Relaxed structures from a DFT study of the reaction 2 Sb (top layer) → Sb2(g) + a dimer vacancy (desorption of a group V dimer) at the two atoms of one dimer (bare Sb and bare Sb) on clean Si(001)-2×1, strained by −3.0% in its plane, with its top layer of Sb

They can include metastable forms and reference structures, such as a clean host or a free molecule. Learned potentials proposed many of the starting structures, and made any amorphous part.

A slab (H32Sb16Si96), relaxed in r2SCAN+rVV10 with the first 64 atoms held:
144
Lattice="14.9135 0 0 0 14.9135 0 0 0 22.5" pbc="T T F"
H 1.864 0.753 6
H 5.593 0.753 6
H 9.321 0.753 6
H 13.049 0.753 6
H 1.864 2.975 6
H 5.593 2.975 6
H 9.321 2.975 6
H 13.049 2.975 6
H 1.864 4.482 6
H 5.593 4.482 6
H 9.321 4.482 6
H 13.049 4.482 6
H 1.864 6.704 6
H 5.593 6.704 6
H 9.321 6.704 6
H 13.049 6.704 6
H 1.864 8.21 6
H 5.593 8.21 6
H 9.321 8.21 6
H 13.049 8.21 6
H 1.864 10.432 6
H 5.593 10.432 6
H 9.321 10.432 6
H 13.049 10.432 6
H 1.864 11.938 6
H 5.593 11.938 6
H 9.321 11.938 6
H 13.049 11.938 6
H 1.864 14.16 6
H 5.593 14.16 6
H 9.321 14.16 6
H 13.049 14.16 6
Si 1.864 1.864 6.993
Si 5.593 1.864 6.993
Si 9.321 1.864 6.993
Si 13.049 1.864 6.993
Si 1.864 5.593 6.993
Si 5.593 5.593 6.993
Si 9.321 5.593 6.993
Si 13.049 5.593 6.993
Si 1.864 9.321 6.993
Si 5.593 9.321 6.993
Si 9.321 9.321 6.993
Si 13.049 9.321 6.993
Si 1.864 13.049 6.993
Si 5.593 13.049 6.993
Si 9.321 13.049 6.993
Si 13.049 13.049 6.993
Si 0 1.864 8.38
Si 3.728 1.864 8.38
Si 7.457 1.864 8.38
Si 11.185 1.864 8.38
Si 0 5.593 8.38
Si 3.728 5.593 8.38
Si 7.457 5.593 8.38
Si 11.185 5.593 8.38
Si 0 9.321 8.38
Si 3.728 9.321 8.38
Si 7.457 9.321 8.38
Si 11.185 9.321 8.38
Si 0 13.049 8.38
Si 3.728 13.049 8.38
Si 7.457 13.049 8.38
Si 11.185 13.049 8.38
Si 3.759 0 9.767
Si 7.428 0 9.767
Si 11.216 0 9.767
Si 14.884 0 9.767
Si 3.758 3.728 9.767
Si 7.426 3.728 9.767
Si 11.214 3.728 9.767
Si 14.882 3.728 9.767
Si 3.76 7.457 9.767
Si 7.428 7.457 9.767
Si 11.216 7.457 9.768
Si 14.885 7.457 9.767
Si 3.758 11.185 9.767
Si 7.426 11.185 9.767
Si 11.214 11.185 9.767
Si 14.883 11.185 9.767
Si 1.865 0 11.087
Si 9.322 0 11.087
Si 1.863 3.728 11.087
Si 9.32 3.728 11.087
Si 1.865 7.457 11.087
Si 9.322 7.457 11.087
Si 1.863 11.185 11.087
Si 9.32 11.185 11.087
Si 5.594 0 11.223
Si 13.051 0 11.223
Si 5.591 3.729 11.223
Si 13.048 3.729 11.223
Si 5.594 7.457 11.223
Si 13.051 7.457 11.223
Si 5.591 11.185 11.223
Si 13.048 11.185 11.223
Si 1.864 1.864 12.444
Si 9.321 1.864 12.444
Si 1.864 5.592 12.444
Si 9.321 5.592 12.444
Si 1.865 9.321 12.444
Si 9.321 9.321 12.444
Si 1.864 13.049 12.444
Si 9.321 13.049 12.444
Si 5.593 1.864 12.646
Si 13.05 1.864 12.646
Si 5.593 5.592 12.646
Si 13.049 5.593 12.646
Si 5.593 9.321 12.646
Si 13.05 9.321 12.646
Si 5.592 13.049 12.646
Si 13.05 13.049 12.646
Si 0.096 1.865 13.919
Si 3.633 1.863 13.919
Si 7.553 1.866 13.919
Si 11.09 1.863 13.918
Si 0.096 5.592 13.919
Si 3.632 5.593 13.918
Si 7.553 5.592 13.919
Si 11.089 5.593 13.919
Si 0.096 9.323 13.919
Si 3.633 9.32 13.918
Si 7.553 9.322 13.919
Si 11.09 9.319 13.919
Si 0.096 13.048 13.92
Si 3.632 13.05 13.919
Si 7.552 13.048 13.919
Si 11.089 13.049 13.918
Sb 0.387 0 15.634
Sb 3.34 0 15.636
Sb 7.844 0 15.634
Sb 10.797 -0.001 15.635
Sb 0.389 3.728 15.637
Sb 3.342 3.728 15.634
Sb 7.847 3.728 15.637
Sb 10.8 3.728 15.634
Sb 0.388 7.457 15.634
Sb 3.341 7.456 15.635
Sb 7.842 7.457 15.634
Sb 10.796 7.456 15.636
Sb 0.391 11.185 15.637
Sb 3.344 11.185 15.634
Sb 7.847 11.185 15.636
Sb 10.799 11.185 15.634

A slab (H32Sb16Si96), relaxed in r2SCAN+rVV10 with the first 64 atoms held:
144
Lattice="14.9135 0 0 0 14.9135 0 0 0 25" pbc="T T F"
H 1.864 0.753 6
H 5.593 0.753 6
H 9.321 0.753 6
H 13.049 0.753 6
H 1.864 2.975 6
H 5.593 2.975 6
H 9.321 2.975 6
H 13.049 2.975 6
H 1.864 4.482 6
H 5.593 4.482 6
H 9.321 4.482 6
H 13.049 4.482 6
H 1.864 6.704 6
H 5.593 6.704 6
H 9.321 6.704 6
H 13.049 6.704 6
H 1.864 8.21 6
H 5.593 8.21 6
H 9.321 8.21 6
H 13.049 8.21 6
H 1.864 10.432 6
H 5.593 10.432 6
H 9.321 10.432 6
H 13.049 10.432 6
H 1.864 11.938 6
H 5.593 11.938 6
H 9.321 11.938 6
H 13.049 11.938 6
H 1.864 14.16 6
H 5.593 14.16 6
H 9.321 14.16 6
H 13.049 14.16 6
Si 1.864 1.864 6.993
Si 5.593 1.864 6.993
Si 9.321 1.864 6.993
Si 13.049 1.864 6.993
Si 1.864 5.593 6.993
Si 5.593 5.593 6.993
Si 9.321 5.593 6.993
Si 13.049 5.593 6.993
Si 1.864 9.321 6.993
Si 5.593 9.321 6.993
Si 9.321 9.321 6.993
Si 13.049 9.321 6.993
Si 1.864 13.049 6.993
Si 5.593 13.049 6.993
Si 9.321 13.049 6.993
Si 13.049 13.049 6.993
Si 0 1.864 8.38
Si 3.728 1.864 8.38
Si 7.457 1.864 8.38
Si 11.185 1.864 8.38
Si 0 5.593 8.38
Si 3.728 5.593 8.38
Si 7.457 5.593 8.38
Si 11.185 5.593 8.38
Si 0 9.321 8.38
Si 3.728 9.321 8.38
Si 7.457 9.321 8.38
Si 11.185 9.321 8.38
Si 0 13.049 8.38
Si 3.728 13.049 8.38
Si 7.457 13.049 8.38
Si 11.185 13.049 8.38
Si 3.76 0 9.767
Si 7.426 0 9.767
Si 11.215 0 9.767
Si 14.884 0 9.767
Si 3.759 3.729 9.767
Si 7.427 3.728 9.767
Si 11.215 3.729 9.767
Si 14.884 3.728 9.767
Si 3.759 7.457 9.767
Si 7.426 7.456 9.767
Si 11.216 7.457 9.767
Si 14.885 7.457 9.767
Si 3.759 11.185 9.767
Si 7.426 11.185 9.767
Si 11.214 11.185 9.767
Si 14.884 11.185 9.767
Si 1.865 0 11.086
Si 9.321 0 11.086
Si 1.865 3.729 11.087
Si 9.321 3.728 11.088
Si 1.865 7.458 11.086
Si 9.321 7.456 11.086
Si 1.864 11.186 11.087
Si 9.32 11.185 11.088
Si 5.593 0 11.225
Si 13.05 0 11.222
Si 5.593 3.728 11.223
Si 13.049 3.728 11.223
Si 5.593 7.456 11.224
Si 13.05 7.457 11.223
Si 5.592 11.186 11.224
Si 13.049 11.186 11.223
Si 1.863 1.864 12.443
Si 9.321 1.864 12.445
Si 1.864 5.594 12.443
Si 9.322 5.593 12.445
Si 1.865 9.322 12.444
Si 9.32 9.319 12.443
Si 1.865 13.05 12.445
Si 9.322 13.05 12.444
Si 5.592 1.865 12.647
Si 13.05 1.863 12.645
Si 5.593 5.591 12.647
Si 13.049 5.592 12.645
Si 5.592 9.321 12.646
Si 13.05 9.321 12.645
Si 5.594 13.049 12.646
Si 13.049 13.05 12.645
Si 0.095 1.864 13.918
Si 3.631 1.862 13.919
Si 7.553 1.865 13.919
Si 11.089 1.864 13.918
Si 0.096 5.594 13.917
Si 3.631 5.592 13.919
Si 7.554 5.592 13.919
Si 11.09 5.592 13.919
Si 0.096 9.32 13.918
Si 3.632 9.319 13.918
Si 7.552 9.322 13.918
Si 11.088 9.32 13.917
Si 0.097 13.049 13.919
Si 3.633 13.048 13.919
Si 7.554 13.05 13.919
Si 11.089 13.05 13.918
Sb 0.388 0 15.636
Sb 7.844 0 15.635
Sb 10.796 0 15.634
Sb 0.384 3.729 15.633
Sb 3.336 3.728 15.634
Sb 7.851 3.729 15.636
Sb 10.803 3.728 15.634
Sb 0.387 7.457 15.636
Sb 3.34 7.456 15.635
Sb 7.845 7.458 15.634
Sb 10.797 7.457 15.634
Sb 0.393 11.184 15.635
Sb 3.345 11.183 15.634
Sb 7.845 11.186 15.634
Sb 10.797 11.184 15.632
Sb 3.341 14.912 15.636

A slab (H32Sb14Si96), relaxed in r2SCAN+rVV10 with the first 64 atoms held:
142
Lattice="14.9135 0 0 0 14.9135 0 0 0 25" pbc="T T F"
H 1.864 0.753 6
H 5.593 0.753 6
H 9.321 0.753 6
H 13.049 0.753 6
H 1.864 2.975 6
H 5.593 2.975 6
H 9.321 2.975 6
H 13.049 2.975 6
H 1.864 4.482 6
H 5.593 4.482 6
H 9.321 4.482 6
H 13.049 4.482 6
H 1.864 6.704 6
H 5.593 6.704 6
H 9.321 6.704 6
H 13.049 6.704 6
H 1.864 8.21 6
H 5.593 8.21 6
H 9.321 8.21 6
H 13.049 8.21 6
H 1.864 10.432 6
H 5.593 10.432 6
H 9.321 10.432 6
H 13.049 10.432 6
H 1.864 11.938 6
H 5.593 11.938 6
H 9.321 11.938 6
H 13.049 11.938 6
H 1.864 14.16 6
H 5.593 14.16 6
H 9.321 14.16 6
H 13.049 14.16 6
Si 1.864 1.864 6.993
Si 5.593 1.864 6.993
Si 9.321 1.864 6.993
Si 13.049 1.864 6.993
Si 1.864 5.593 6.993
Si 5.593 5.593 6.993
Si 9.321 5.593 6.993
Si 13.049 5.593 6.993
Si 1.864 9.321 6.993
Si 5.593 9.321 6.993
Si 9.321 9.321 6.993
Si 13.049 9.321 6.993
Si 1.864 13.049 6.993
Si 5.593 13.049 6.993
Si 9.321 13.049 6.993
Si 13.049 13.049 6.993
Si 0 1.864 8.38
Si 3.728 1.864 8.38
Si 7.457 1.864 8.38
Si 11.185 1.864 8.38
Si 0 5.593 8.38
Si 3.728 5.593 8.38
Si 7.457 5.593 8.38
Si 11.185 5.593 8.38
Si 0 9.321 8.38
Si 3.728 9.321 8.38
Si 7.457 9.321 8.38
Si 11.185 9.321 8.38
Si 0 13.049 8.38
Si 3.728 13.049 8.38
Si 7.457 13.049 8.38
Si 11.185 13.049 8.38
Si 0.012 7.457 9.729
Si 3.715 7.457 9.729
Si 7.381 7.457 9.722
Si 11.258 7.457 9.722
Si 3.775 0 9.782
Si 7.448 0 9.795
Si 11.193 0 9.795
Si 14.866 0 9.782
Si 3.768 3.733 9.772
Si 7.448 3.737 9.784
Si 11.195 3.737 9.785
Si 14.874 3.733 9.773
Si 3.768 11.181 9.772
Si 7.448 11.176 9.784
Si 11.195 11.176 9.785
Si 14.874 11.181 9.773
Si 9.32 7.457 10.924
Si 1.864 0 11.082
Si 1.864 3.726 11.081
Si 1.863 7.457 11.092
Si 5.527 7.457 11.144
Si 13.113 7.457 11.143
Si 1.865 11.187 11.081
Si 9.321 0 11.181
Si 5.611 3.742 11.231
Si 13.033 3.742 11.233
Si 9.321 3.775 11.159
Si 9.321 11.139 11.159
Si 5.611 11.172 11.231
Si 13.033 11.172 11.233
Si 5.617 0 11.26
Si 13.023 0 11.258
Si 1.864 1.863 12.44
Si 1.864 5.587 12.44
Si 9.321 5.743 12.423
Si 9.321 9.171 12.423
Si 1.865 9.326 12.44
Si 1.864 13.05 12.44
Si 9.321 1.914 12.526
Si 9.321 13 12.526
Si 5.594 5.649 12.605
Si 13.048 5.65 12.605
Si 5.595 9.265 12.605
Si 13.048 9.263 12.605
Si 5.612 1.891 12.672
Si 13.03 1.889 12.673
Si 5.612 13.022 12.672
Si 13.03 13.024 12.673
Si 7.52 6.173 13.831
Si 11.122 6.175 13.831
Si 7.52 8.74 13.831
Si 11.122 8.74 13.831
Si 0.097 1.867 13.916
Si 3.632 1.869 13.915
Si 0.086 5.601 13.901
Si 3.642 5.598 13.9
Si 0.086 9.312 13.901
Si 3.643 9.315 13.901
Si 0.097 13.047 13.916
Si 3.632 13.044 13.916
Si 7.545 2.032 13.999
Si 11.097 2.032 13.999
Si 7.545 12.88 13.999
Si 11.097 12.882 13.999
Sb 0.393 0 15.631
Sb 3.345 0 15.628
Sb 0.383 3.739 15.621
Sb 3.336 3.739 15.623
Sb 7.856 4.184 15.582
Sb 10.788 4.186 15.582
Sb 0.403 7.457 15.622
Sb 3.336 7.457 15.619
Sb 7.855 10.728 15.582
Sb 10.787 10.729 15.582
Sb 0.383 11.175 15.621
Sb 3.336 11.175 15.624
Sb 7.854 -0.001 15.662
Sb 10.79 0.001 15.662
